Relaxed surfaces of Sc6As5Se (C2/m)

Miller indices refer to the conventional cell with roughly a = 6.7 Å, b = 11.6 Å, c = 6.7 Å, beta = 109.5°. A slab's termination, or an adsorbate's site, needn't be the most stable one. Unless it was free, the lattice is the bulk crystal's, which may come from another functional.

A (131) slab (20 As, 24 Sc and 4 Se atoms), relaxed in r2SCAN:
48
Lattice="8.6502 0 0 3.4585 10.3855 0 0 0 23.2041" pbc="T T F"
As 3.466 1.729 7.401
As 6.913 3.465 7.397
As 1.746 5.197 7.371
Se 5.191 6.925 7.393
As 8.633 8.661 7.396
As 12.103 10.381 7.397
Sc 6.06 0.869 7.61
Sc 9.506 2.595 7.635
Sc 4.313 4.273 7.65
Sc 7.838 6.037 7.644
Sc 11.188 7.815 7.649
Sc 6.068 9.576 7.648
Sc 3.412 1.751 10.213
Sc 6.932 3.506 10.206
Sc 1.735 5.193 10.155
Sc 5.184 6.923 10.238
Sc 8.637 8.611 10.209
Sc 3.503 10.371 10.201
Se 6.055 0.866 10.265
As 9.498 2.602 10.271
As 4.322 4.328 10.269
As 7.784 6.059 10.269
As 2.595 7.791 10.269
As 6.069 9.516 10.26
As 0 0.001 12.936
As 3.462 1.731 12.935
As 6.936 3.458 12.933
Se 10.379 5.194 12.939
As 5.174 6.929 12.944
As 8.648 8.654 12.935
Sc 6.049 0.867 13.049
Sc 0.852 2.553 12.999
Sc 4.372 4.308 12.991
Sc 7.739 6.074 13.003
Sc 11.256 7.834 12.995
Sc 6.059 9.522 12.966
Sc 8.596 0.022 15.56
Sc 3.471 1.787 15.554
Sc 6.928 3.465 15.569
Sc 10.375 5.19 15.594
Sc 5.174 6.869 15.556
Sc 8.704 8.63 15.555
As 6.038 0.863 15.833
As 0.87 2.595 15.807
As 4.318 4.33 15.803
As 7.79 6.064 15.807
As 2.61 7.784 15.808
Se 6.051 9.52 15.812

A (10-1) slab (20 As, 24 Sc and 4 Se atoms), relaxed in r2SCAN:
48
Lattice="7.7387 0 0 0 11.6051 0 0 0 23.2054" pbc="T T F"
As 1.939 1.943 7.398
As 5.799 1.916 7.403
Se 1.933 5.803 7.392
As 5.804 5.803 7.366
As 1.939 9.662 7.398
As 5.799 9.689 7.403
Sc 0.009 0 7.639
Sc 3.858 0 7.613
Sc 3.907 3.823 7.649
Sc 7.698 3.826 7.645
Sc 3.907 7.782 7.649
Sc 7.698 7.779 7.645
Sc 5.796 5.803 10.149
Sc 1.901 1.968 10.201
Sc 5.838 1.964 10.214
Sc 1.943 5.803 10.241
Sc 1.901 9.637 10.201
Sc 5.838 9.641 10.214
As 0.001 0 10.264
Se 3.869 0 10.268
As 0 3.891 10.269
As 3.87 3.864 10.269
As 0 7.714 10.269
As 3.87 7.741 10.269
As 1.937 1.912 12.936
As 5.805 1.939 12.937
As 1.935 5.803 12.941
Se 5.806 5.803 12.938
As 1.937 9.693 12.936
As 5.805 9.666 12.937
Sc 7.732 0 12.965
Sc 0.035 3.835 13.004
Sc 3.837 3.838 12.991
Sc 0.035 7.77 13.004
Sc 3.837 7.767 12.991
Sc 3.879 0 13.057
Sc 1.977 1.976 15.561
Sc 5.768 1.979 15.557
Sc 1.927 5.803 15.566
Sc 5.817 5.803 15.592
Sc 1.977 9.629 15.561
Sc 5.768 9.626 15.557
Se 0.004 0 15.813
As 3.872 0 15.84
As 3.877 3.886 15.803
As 7.736 3.859 15.807
As 3.877 7.719 15.803
As 7.736 7.746 15.807
